Relaxed structures from a DFT study of the CsCl-type RuAl(110) / 4 atomic planes of hcp Ti(0001) / CsCl-type RuAl(110) junction

They can include metastable forms and reference structures, such as a clean host or a free molecule. Learned potentials proposed many of the starting structures, and made any amorphous part.

The stack (60 Al, 60 Ru and 40 Ti atoms), relaxed in r2SCAN under constraints:
160
Lattice="5.1395 0 0 0 14.6354 0 0 0 42" pbc="T T F"
Ru 1.713 1.22 6.5
Al 4.283 1.22 6.5
Ru 0 3.659 6.5
Al 2.57 3.659 6.5
Al 0.857 6.098 6.5
Ru 3.426 6.098 6.5
Ru 1.713 8.537 6.5
Al 4.283 8.537 6.5
Ru 0 10.977 6.5
Al 2.57 10.977 6.5
Al 0.857 13.416 6.5
Ru 3.426 13.416 6.5
Ru 0 0 8.612
Al 2.57 0 8.612
Al 0.857 2.439 8.612
Ru 3.426 2.439 8.612
Ru 1.713 4.878 8.612
Al 4.283 4.878 8.612
Ru 0 7.318 8.612
Al 2.57 7.318 8.612
Al 0.857 9.757 8.612
Ru 3.426 9.757 8.612
Ru 1.713 12.196 8.612
Al 4.283 12.196 8.612
Ru 1.723 1.224 10.729
Al 4.289 1.23 10.697
Ru 0 3.659 10.737
Al 2.57 3.659 10.717
Al 0.852 6.088 10.699
Ru 3.419 6.094 10.731
Ru 1.704 8.535 10.719
Al 4.276 8.535 10.693
Ru 0 10.977 10.719
Al 2.569 10.978 10.675
Al 0.863 13.417 10.694
Ru 3.434 13.419 10.718
Ru 0.023 0.02 12.802
Ru 3.453 2.44 12.843
Ru 1.691 4.879 12.845
Al 2.536 7.334 12.832
Ru 5.12 7.301 12.805
Al 0.834 9.752 12.842
Ru 3.406 9.777 12.787
Ru 1.733 12.175 12.79
Al 4.306 12.202 12.841
Al 2.606 14.621 12.834
Al 0.886 2.445 12.878
Al 4.259 4.875 12.88
Al 4.254 8.542 14.715
Al 0.886 13.418 14.718
Al 2.576 3.661 14.838
Al 2.571 10.975 14.844
Al 4.426 1.22 14.861
Al 0.726 6.099 14.863
Ru 1.88 1.133 15.119
Ru 3.272 6.191 15.121
Ru 5.138 10.972 15.141
Ru 3.494 13.371 15.148
Ru 5.138 3.675 15.238
Ru 1.65 8.577 15.168
Ti 3.621 0.006 17.23
Ti 1.314 4.427 17.241
Ti 1.238 10.204 17.202
Ti 3.882 11.771 17.202
Ti 1.111 1.552 17.282
Ti 3.793 2.838 17.251
Ti 3.981 5.737 17.286
Ti 1.462 7.319 17.253
Ti 3.888 8.792 17.305
Ti 1.234 13.127 17.309
Ti 2.958 4.376 19.531
Ti 0.421 8.775 19.535
Ti 2.949 10.27 19.485
Ti 0.34 11.697 19.545
Ti 0.301 14.633 19.48
Ti 2.903 1.476 19.571
Ti 0.34 2.981 19.567
Ti 0.457 5.889 19.569
Ti 2.993 7.338 19.552
Ti 2.892 13.153 19.552
Ti 1.183 1.433 21.866
Ti 3.821 2.946 21.903
Ti 1.3 4.341 21.868
Ti 3.876 5.845 21.863
Ti 3.887 8.803 21.883
Ti 1.299 10.26 21.889
Ti 3.831 11.686 21.95
Ti 1.219 13.181 21.901
Ti 3.787 14.619 21.883
Ti 1.34 7.324 21.955
Ti 2.798 1.585 24.149
Ti 0.407 8.83 24.126
Ti 2.892 13.166 24.13
Ti 0.18 0.001 24.18
Ti 0.325 2.896 24.194
Ti 2.985 4.484 24.183
Ti 0.528 5.771 24.152
Ti 3.159 7.313 24.207
Ti 2.896 10.185 24.231
Ti 0.401 11.752 24.235
Ru 1.632 3.643 26.197
Ru 3.497 1.125 26.316
Ru 4.89 6.183 26.315
Ru 3.276 8.583 26.288
Ru 1.634 10.98 26.294
Ru 5.12 13.377 26.267
Al 0.904 1.219 26.573
Al 4.194 3.653 26.597
Al 2.344 6.098 26.573
Al 4.201 10.978 26.591
Al 0.744 8.534 26.718
Al 2.515 13.41 26.72
Ru 1.65 0.016 28.63
Al 2.511 2.441 28.556
Ru 5.079 2.438 28.59
Al 0.744 4.872 28.558
Ru 3.318 4.877 28.592
Ru 1.607 7.296 28.634
Al 4.164 7.331 28.601
Al 2.464 9.75 28.595
Ru 5.037 9.777 28.645
Al 0.796 12.2 28.592
Ru 3.364 12.175 28.648
Al 4.234 14.619 28.604
Al 0.778 1.229 30.737
Ru 3.351 1.223 30.704
Ru 1.63 3.657 30.699
Al 4.2 3.658 30.719
Al 2.481 6.086 30.738
Ru 5.047 6.093 30.706
Al 0.768 8.535 30.742
Ru 3.336 8.533 30.717
Ru 1.63 10.975 30.717
Al 2.494 13.417 30.743
Ru 5.066 13.417 30.716
Al 4.201 10.974 30.76
Ru 1.63 -0.001 32.824
Al 4.2 -0.001 32.824
Al 2.487 2.438 32.824
Ru 5.056 2.438 32.824
Al 0.774 4.877 32.824
Ru 3.343 4.877 32.824
Ru 1.63 7.316 32.824
Al 4.2 7.316 32.824
Al 2.487 9.756 32.824
Ru 5.056 9.756 32.824
Al 0.774 12.195 32.824
Ru 3.343 12.195 32.824
Al 0.774 1.218 34.936
Ru 3.343 1.218 34.936
Ru 1.63 3.658 34.936
Al 4.2 3.658 34.936
Al 2.487 6.097 34.936
Ru 5.056 6.097 34.936
Al 0.774 8.536 34.936
Ru 3.343 8.536 34.936
Ru 1.63 10.975 34.936
Al 4.2 10.975 34.936
Al 2.487 13.415 34.936
Ru 5.056 13.415 34.936

The stack (60 Al, 60 Ru and 40 Ti atoms), relaxed in r2SCAN under constraints:
160
Lattice="5.1395 0 0 0 14.6354 0 0 0 42" pbc="T T F"
Ru 1.713 1.22 6.5
Al 4.283 1.22 6.5
Ru 0 3.659 6.5
Al 2.57 3.659 6.5
Al 0.857 6.098 6.5
Ru 3.426 6.098 6.5
Ru 1.713 8.537 6.5
Al 4.283 8.537 6.5
Ru 0 10.977 6.5
Al 2.57 10.977 6.5
Al 0.857 13.416 6.5
Ru 3.426 13.416 6.5
Ru 0 0 8.612
Al 2.57 0 8.612
Al 0.857 2.439 8.612
Ru 3.426 2.439 8.612
Ru 1.713 4.878 8.612
Al 4.283 4.878 8.612
Ru 0 7.318 8.612
Al 2.57 7.318 8.612
Al 0.857 9.757 8.612
Ru 3.426 9.757 8.612
Ru 1.713 12.196 8.612
Al 4.283 12.196 8.612
Ru 1.714 1.22 10.719
Al 4.284 1.218 10.675
Ru 0.01 3.661 10.721
Al 2.578 3.661 10.693
Al 0.862 6.109 10.696
Ru 3.436 6.102 10.73
Ru 1.714 8.538 10.737
Al 4.284 8.538 10.716
Al 2.562 10.967 10.695
Ru 5.129 10.974 10.729
Al 0.851 13.415 10.695
Ru 3.419 13.412 10.722
Ru 5.118 0.022 12.793
Al 0.883 2.443 12.844
Ru 3.451 2.419 12.788
Ru 1.733 4.897 12.803
Al 4.317 4.867 12.835
Ru 0.027 7.317 12.841
Ru 3.399 9.759 12.84
Ru 1.691 12.176 12.801
Al 4.25 12.207 12.844
Al 2.545 14.632 12.842
Al 2.6 7.319 12.877
Al 0.824 9.757 12.877
Al 2.601 3.658 14.708
Al 0.827 13.409 14.712
Al 4.278 8.533 14.819
Al 4.284 1.225 14.856
Al 0.991 6.097 14.86
Al 2.429 10.984 14.859
Ru 3.582 6.013 15.143
Ru 1.717 1.224 15.153
Ru 0.067 3.623 15.166
Ru 1.717 8.527 15.235
Ru 4.977 11.055 15.162
Ru 3.359 13.468 15.152
Ti 2.983 0.431 17.227
Ti 0.489 2.005 17.206
Ti 0.269 4.868 17.248
Ti 0.411 7.779 17.205
Ti 3.071 9.365 17.215
Ti 3.229 12.207 17.218
Ti 2.978 3.412 17.285
Ti 2.899 6.459 17.329
Ti 0.488 13.718 17.291
Ti 0.604 10.677 17.354
Ti 3.924 1.984 19.494
Ti 1.211 6.323 19.547
Ti 3.975 7.896 19.546
Ti 1.454 12.282 19.513
Ti 1.341 0.481 19.567
Ti 1.386 3.433 19.559
Ti 3.886 4.814 19.568
Ti 1.433 9.141 19.572
Ti 3.861 10.717 19.565
Ti 4.044 13.635 19.574
Ti 2.987 6.36 21.826
Ti 0.501 10.696 21.798
Ti 3.083 0.513 21.862
Ti 0.469 1.97 21.887
Ti 0.453 4.875 21.923
Ti 0.427 7.772 21.93
Ti 3.045 9.286 21.947
Ti 3.07 12.218 21.904
Ti 3.039 3.409 22.001
Ti 0.552 13.681 22.013
Ti 4.713 0.598 24.164
Ti 2.085 1.881 24.249
Ti 2.091 4.929 24.163
Ti 4.52 6.341 24.194
Ti 2.032 7.939 24.214
Ti 4.701 9.276 24.218
Ti 2.173 10.848 24.197
Ti 4.886 12.118 24.174
Ti 4.764 3.477 24.292
Ti 2.398 13.665 24.261
Ru 0.831 9.953 26.232
Ru 2.473 0.266 26.34
Ru 0.828 2.656 26.336
Ru 4.307 5.065 26.303
Ru 4.085 12.48 26.347
Ru 2.684 7.426 26.364
Al 3.4 2.652 26.62
Al 0.094 7.533 26.608
Al 3.383 9.96 26.621
Al 1.541 12.414 26.606
Al 5.077 0.201 26.745
Al 1.704 5.073 26.757
Al 1.657 1.423 28.632
Al 5.129 3.873 28.628
Al 3.426 6.29 28.647
Ru 4.269 8.748 28.619
Al 1.7 8.75 28.599
Ru 2.508 11.184 28.626
Al 5.075 11.18 28.593
Al 3.358 13.638 28.631
Ru 4.232 1.448 28.679
Ru 2.559 3.847 28.684
Ru 0.841 6.324 28.665
Ru 0.8 13.604 28.669
Ru 2.544 7.531 30.741
Ru 0.823 9.967 30.735
Ru 4.239 12.401 30.74
Ru 2.53 0.204 30.751
Al 5.101 0.207 30.776
Ru 0.824 2.648 30.752
Al 3.394 2.646 30.795
Al 1.687 5.089 30.777
Ru 4.26 5.089 30.752
Al 5.11 7.538 30.77
Al 3.393 9.965 30.753
Al 1.673 12.394 30.773
Al 1.68 1.428 32.859
Ru 4.249 1.428 32.859
Ru 2.536 3.867 32.859
Al 5.106 3.867 32.859
Ru 0.823 6.306 32.859
Al 3.393 6.306 32.859
Al 1.68 8.746 32.859
Ru 4.249 8.746 32.859
Ru 2.536 11.185 32.859
Al 5.106 11.185 32.859
Ru 0.823 13.624 32.859
Al 3.393 13.624 32.859
Ru 2.536 0.208 34.971
Al 5.106 0.208 34.971
Ru 0.823 2.647 34.971
Al 3.393 2.647 34.971
Al 1.68 5.087 34.971
Ru 4.249 5.087 34.971
Ru 2.536 7.526 34.971
Al 5.106 7.526 34.971
Ru 0.823 9.965 34.971
Al 3.393 9.965 34.971
Al 1.68 12.404 34.971
Ru 4.249 12.404 34.971

The stack (60 Al, 60 Ru and 40 Ti atoms), relaxed in r2SCAN under constraints:
160
Lattice="5.1395 0 0 0 14.6354 0 0 0 42" pbc="T T F"
Ru 1.713 1.22 6.5
Al 4.283 1.22 6.5
Ru 0 3.659 6.5
Al 2.57 3.659 6.5
Al 0.857 6.098 6.5
Ru 3.426 6.098 6.5
Ru 1.713 8.537 6.5
Al 4.283 8.537 6.5
Ru 0 10.977 6.5
Al 2.57 10.977 6.5
Al 0.857 13.416 6.5
Ru 3.426 13.416 6.5
Ru 0 0 8.612
Al 2.57 0 8.612
Al 0.857 2.439 8.612
Ru 3.426 2.439 8.612
Ru 1.713 4.878 8.612
Al 4.283 4.878 8.612
Ru 0 7.318 8.612
Al 2.57 7.318 8.612
Al 0.857 9.757 8.612
Ru 3.426 9.757 8.612
Ru 1.713 12.196 8.612
Al 4.283 12.196 8.612
Ru 1.705 1.215 10.731
Al 4.279 1.209 10.7
Al 2.563 3.656 10.693
Ru 5.13 3.656 10.72
Al 0.856 6.098 10.674
Ru 3.426 6.098 10.719
Ru 1.721 8.54 10.718
Al 4.289 8.539 10.693
Ru 0.01 10.981 10.729
Al 2.576 10.987 10.697
Al 0.857 13.417 10.718
Ru 3.427 13.416 10.737
Ru 3.406 2.421 12.807
Al 0.823 2.453 12.832
Ru 1.691 4.898 12.786
Al 4.26 4.873 12.842
Ru 0.02 7.296 12.788
Al 2.593 7.323 12.84
Al 0.893 9.742 12.832
Ru 3.45 9.778 12.8
Ru 1.741 12.198 12.845
Ru 5.117 0.001 12.85
Al 4.313 12.202 12.876
Al 2.546 14.632 12.878
Al 2.54 3.666 14.713
Al 4.313 8.539 14.716
Al 0.856 6.098 14.844
Al 0.863 13.417 14.84
Al 4.151 1.221 14.866
Al 2.714 10.975 14.861
Ru 1.558 1.315 15.131
Ru 3.426 6.09 15.141
Ru 1.782 8.489 15.143
Ru 0.168 10.889 15.118
Ru 5.078 3.695 15.17
Ru 3.422 13.433 15.244
Ti 4.663 5.307 17.199
Ti 2.174 6.881 17.203
Ti 1.884 9.749 17.222
Ti 4.756 14.175 17.247
Ti 2.28 0.828 17.284
Ti 4.905 2.43 17.256
Ti 2.19 3.887 17.303
Ti 4.663 8.211 17.298
Ti 4.518 11.299 17.271
Ti 2.075 12.579 17.256
Ti 1.234 5.374 19.497
Ti 3.737 9.748 19.484
Ti 3.888 1.015 19.586
Ti 1.281 2.437 19.586
Ti 3.83 3.908 19.565
Ti 3.777 6.815 19.572
Ti 1.165 8.27 19.573
Ti 1.183 11.215 19.581
Ti 3.772 12.738 19.588
Ti 1.24 14.13 19.572
Ti 2.975 2.483 21.935
Ti 0.363 3.938 21.936
Ti 0.31 6.845 21.943
Ti 2.859 8.316 21.923
Ti 0.253 9.738 21.922
Ti 2.9 11.258 21.936
Ti 0.368 12.65 21.919
Ti 2.957 14.173 21.926
Ti 0.403 1.005 22.024
Ti 2.906 5.379 22.011
Ti 4.617 2.542 24.21
Ti 1.951 6.866 24.205
Ti 1.86 9.925 24.224
Ti 4.761 14.09 24.237
Ti 2.256 1.004 24.286
Ti 1.966 3.872 24.305
Ti 4.617 5.447 24.31
Ti 4.375 8.323 24.252
Ti 4.523 11.214 24.261
Ti 2.064 12.81 24.252
Ru 4.199 7.059 26.339
Ru 0.716 11.956 26.264
Ru 2.355 2.265 26.366
Ru 0.712 4.663 26.367
Ru 2.579 9.439 26.377
Ru 3.969 14.5 26.39
Al 5.125 9.534 26.643
Al 1.424 14.415 26.647
Al 3.281 4.657 26.664
Al 3.275 11.972 26.668
Al 4.963 2.216 26.793
Al 1.597 7.088 26.795
Al 1.592 10.757 28.631
Al 4.964 13.187 28.633
Ru 0.687 0.976 28.708
Al 3.244 1.012 28.676
Al 1.544 3.431 28.668
Ru 4.117 3.458 28.72
Ru 2.446 5.856 28.722
Al 5.017 5.881 28.666
Ru 0.731 8.333 28.702
Al 3.314 8.301 28.676
Ru 4.159 10.753 28.658
Ru 2.396 13.192 28.663
Ru 2.416 2.214 30.79
Al 4.988 2.215 30.816
Ru 0.711 4.656 30.79
Al 3.281 4.656 30.835
Al 1.574 7.098 30.816
Ru 4.146 7.098 30.789
Ru 2.432 9.539 30.777
Al 4.998 9.546 30.809
Ru 0.71 11.973 30.772
Al 3.28 11.973 30.791
Al 1.561 14.402 30.812
Ru 4.127 14.409 30.779
Ru 0.71 0.997 32.897
Al 3.28 0.997 32.897
Al 1.567 3.436 32.897
Ru 4.137 3.436 32.897
Ru 2.423 5.875 32.897
Al 4.993 5.875 32.897
Ru 0.71 8.315 32.897
Al 3.28 8.315 32.897
Al 1.567 10.754 32.897
Ru 4.137 10.754 32.897
Ru 2.423 13.193 32.897
Al 4.993 13.193 32.897
Ru 2.423 2.217 35.009
Al 4.993 2.217 35.009
Ru 0.71 4.656 35.009
Al 3.28 4.656 35.009
Al 1.567 7.095 35.009
Ru 4.137 7.095 35.009
Ru 2.423 9.534 35.009
Al 4.993 9.534 35.009
Ru 0.71 11.974 35.009
Al 3.28 11.974 35.009
Al 1.567 14.413 35.009
Ru 4.137 14.413 35.009

One of the parted halves (30 Al, 30 Ru and 40 Ti atoms), relaxed in r2SCAN with the first 24 atoms held:
100
Lattice="5.1395 0 0 0 14.6354 0 0 0 42" pbc="T T F"
Ru 1.713 1.22 6.5
Al 4.283 1.22 6.5
Ru 0 3.659 6.5
Al 2.57 3.659 6.5
Al 0.857 6.098 6.5
Ru 3.426 6.098 6.5
Ru 1.713 8.537 6.5
Al 4.283 8.537 6.5
Ru 0 10.977 6.5
Al 2.57 10.977 6.5
Al 0.857 13.416 6.5
Ru 3.426 13.416 6.5
Ru 0 0 8.612
Al 2.57 0 8.612
Al 0.857 2.439 8.612
Ru 3.426 2.439 8.612
Ru 1.713 4.878 8.612
Al 4.283 4.878 8.612
Ru 0 7.318 8.612
Al 2.57 7.318 8.612
Al 0.857 9.757 8.612
Ru 3.426 9.757 8.612
Ru 1.713 12.196 8.612
Al 4.283 12.196 8.612
Ru 1.722 1.223 10.729
Al 4.289 1.229 10.697
Al 2.569 3.659 10.716
Ru 5.138 3.659 10.736
Al 0.853 6.088 10.698
Ru 3.419 6.094 10.731
Ru 1.705 8.535 10.72
Al 4.276 8.535 10.693
Al 2.569 10.978 10.677
Ru 5.139 10.976 10.719
Al 0.862 13.417 10.695
Ru 3.433 13.419 10.719
Ru 0.022 0.02 12.804
Ru 3.451 2.44 12.841
Ru 1.69 4.878 12.843
Al 2.537 7.332 12.834
Ru 5.121 7.301 12.805
Al 0.834 9.753 12.843
Ru 3.406 9.776 12.789
Ru 1.732 12.176 12.794
Al 4.306 12.202 12.84
Al 2.604 14.622 12.838
Al 0.886 2.443 12.878
Al 4.258 4.876 12.879
Al 4.258 8.541 14.717
Al 0.885 13.42 14.723
Al 2.576 3.663 14.836
Al 2.568 10.972 14.847
Al 4.421 1.223 14.859
Al 0.73 6.096 14.859
Ru 1.874 1.138 15.128
Ru 3.277 6.187 15.125
Ru 5.135 10.973 15.143
Ru 3.491 13.367 15.145
Ru 5.136 3.675 15.23
Ru 1.652 8.574 15.168
Ti 3.602 0.005 17.21
Ti 1.286 4.41 17.231
Ti 1.213 10.195 17.192
Ti 3.869 11.77 17.21
Ti 1.092 1.547 17.3
Ti 3.783 2.836 17.255
Ti 3.946 5.737 17.302
Ti 1.436 7.32 17.256
Ti 3.857 8.783 17.306
Ti 1.219 13.122 17.322
Ti 2.905 1.46 19.546
Ti 2.905 4.355 19.532
Ti 0.436 5.867 19.54
Ti 0.372 8.779 19.529
Ti 2.911 10.256 19.475
Ti 0.342 11.684 19.545
Ti 2.881 13.18 19.547
Ti 0.263 14.629 19.48
Ti 0.315 2.997 19.562
Ti 2.964 7.341 19.561
Ti 1.238 1.449 21.898
Ti 1.28 4.421 21.946
Ti 3.853 5.81 21.893
Ti 1.214 7.321 21.936
Ti 3.872 8.833 21.944
Ti 1.297 10.207 21.921
Ti 3.778 11.702 21.913
Ti 1.235 13.196 21.944
Ti 3.826 14.631 21.942
Ti 3.787 2.927 21.954
Ti 0.377 2.925 24.05
Ti 2.953 7.31 24.01
Ti 0.352 11.683 24.029
Ti 0.361 0.022 24.092
Ti 2.906 1.457 24.082
Ti 2.948 4.42 24.114
Ti 0.352 5.864 24.106
Ti 0.391 8.793 24.126
Ti 2.942 10.252 24.115
Ti 2.933 13.164 24.086

One of the parted halves (30 Al, 30 Ru and 40 Ti atoms, net moment 12.4 μB), relaxed in r2SCAN with the first 24 atoms held:
100
Lattice="5.1395 0 0 0 14.6354 0 0 0 42" pbc="T T F"
Ru 1.713 1.22 6.5
Al 4.283 1.22 6.5
Ru 0 3.659 6.5
Al 2.57 3.659 6.5
Al 0.857 6.098 6.5
Ru 3.426 6.098 6.5
Ru 1.713 8.537 6.5
Al 4.283 8.537 6.5
Ru 0 10.977 6.5
Al 2.57 10.977 6.5
Al 0.857 13.416 6.5
Ru 3.426 13.416 6.5
Ru 0 0 8.612
Al 2.57 0 8.612
Al 0.857 2.439 8.612
Ru 3.426 2.439 8.612
Ru 1.713 4.878 8.612
Al 4.283 4.878 8.612
Ru 0 7.318 8.612
Al 2.57 7.318 8.612
Al 0.857 9.757 8.612
Ru 3.426 9.757 8.612
Ru 1.713 12.196 8.612
Al 4.283 12.196 8.612
Ru 1.721 1.225 10.73
Al 4.288 1.231 10.697
Al 2.568 3.661 10.716
Ru 5.137 3.66 10.737
Al 0.853 6.088 10.699
Ru 3.419 6.095 10.732
Ru 1.704 8.536 10.72
Al 4.276 8.537 10.693
Al 2.568 10.979 10.676
Ru 5.139 10.978 10.719
Al 0.861 13.419 10.695
Ru 3.432 13.42 10.719
Ru 0.021 0.023 12.804
Ru 3.449 2.443 12.842
Ru 1.689 4.881 12.845
Al 2.535 7.335 12.833
Ru 5.119 7.304 12.805
Al 0.833 9.755 12.843
Ru 3.404 9.779 12.788
Ru 1.731 12.179 12.792
Al 4.304 12.205 12.84
Al 2.603 14.624 12.836
Al 0.884 2.447 12.879
Al 4.257 4.878 12.881
Al 4.255 8.544 14.717
Al 0.883 13.421 14.722
Al 2.573 3.665 14.839
Al 2.566 10.978 14.845
Al 4.419 1.229 14.859
Al 0.727 6.102 14.862
Ru 1.872 1.138 15.122
Ru 3.273 6.194 15.122
Ru 5.132 10.978 15.14
Ru 3.49 13.374 15.146
Ru 5.135 3.68 15.234
Ru 1.651 8.58 15.167
Ti 3.606 0.017 17.216
Ti 1.298 4.427 17.243
Ti 1.219 10.206 17.194
Ti 3.871 11.782 17.203
Ti 1.096 1.565 17.288
Ti 3.788 2.85 17.262
Ti 3.96 5.742 17.291
Ti 1.443 7.329 17.256
Ti 3.867 8.798 17.308
Ti 1.224 13.139 17.321
Ti 0.279 0.019 19.477
Ti 2.902 1.476 19.544
Ti 2.925 4.382 19.535
Ti 0.43 5.886 19.546
Ti 2.973 7.343 19.549
Ti 0.388 8.792 19.533
Ti 2.917 10.276 19.476
Ti 0.342 11.698 19.534
Ti 2.898 13.185 19.547
Ti 0.33 3 19.56
Ti 1.251 1.472 21.933
Ti 3.846 5.855 21.93
Ti 1.282 10.247 21.946
Ti 3.804 11.713 21.943
Ti 3.825 0.014 21.955
Ti 3.808 2.939 21.97
Ti 1.262 4.421 21.963
Ti 1.245 7.332 21.964
Ti 3.849 8.823 21.961
Ti 1.238 13.199 21.957
Ti 0.363 0.03 24.137
Ti 2.92 1.471 24.141
Ti 0.378 2.936 24.131
Ti 2.946 4.422 24.144
Ti 2.949 7.326 24.116
Ti 0.358 11.713 24.117
Ti 2.938 13.183 24.135
Ti 0.359 5.871 24.152
Ti 0.383 8.805 24.154
Ti 2.934 10.266 24.15

One of the parted halves (30 Al and 30 Ru atoms), relaxed in r2SCAN with the first 24 atoms held:
60
Lattice="5.1395 0 0 0 14.6354 0 0 0 42" pbc="T T F"
Ru 1.63 -0.001 32.824
Al 4.2 -0.001 32.824
Al 2.487 2.438 32.824
Ru 5.056 2.438 32.824
Al 0.774 4.877 32.824
Ru 3.343 4.877 32.824
Ru 1.63 7.316 32.824
Al 4.2 7.316 32.824
Al 2.487 9.756 32.824
Ru 5.056 9.756 32.824
Al 0.774 12.195 32.824
Ru 3.343 12.195 32.824
Al 0.774 1.218 34.936
Ru 3.343 1.218 34.936
Ru 1.63 3.658 34.936
Al 4.2 3.658 34.936
Al 2.487 6.097 34.936
Ru 5.056 6.097 34.936
Al 0.774 8.536 34.936
Ru 3.343 8.536 34.936
Ru 1.63 10.975 34.936
Al 4.2 10.975 34.936
Al 2.487 13.415 34.936
Ru 5.056 13.415 34.936
Al 0.774 1.22 26.546
Ru 3.344 1.22 26.513
Ru 1.631 3.659 26.512
Al 4.201 3.658 26.546
Al 2.489 6.098 26.546
Ru 5.059 6.097 26.513
Al 0.776 8.537 26.546
Ru 3.345 8.537 26.512
Ru 1.631 10.977 26.513
Al 4.2 10.976 26.547
Al 2.488 13.415 26.546
Ru 5.058 13.415 26.512
Ru 1.631 0 28.634
Al 4.201 -0.001 28.607
Al 2.488 2.439 28.608
Ru 5.057 2.439 28.635
Al 0.775 4.878 28.608
Ru 3.345 4.878 28.635
Ru 1.631 7.317 28.635
Al 4.201 7.317 28.607
Al 2.488 9.756 28.607
Ru 5.058 9.756 28.635
Al 0.774 12.196 28.608
Ru 3.344 12.195 28.634
Al 0.774 1.219 30.729
Ru 3.344 1.219 30.719
Ru 1.631 3.658 30.719
Al 4.2 3.658 30.73
Al 2.487 6.097 30.73
Ru 5.057 6.097 30.719
Al 0.774 8.536 30.729
Ru 3.344 8.536 30.719
Ru 1.631 10.976 30.719
Al 4.201 10.976 30.729
Al 2.487 13.415 30.729
Ru 5.057 13.415 30.719
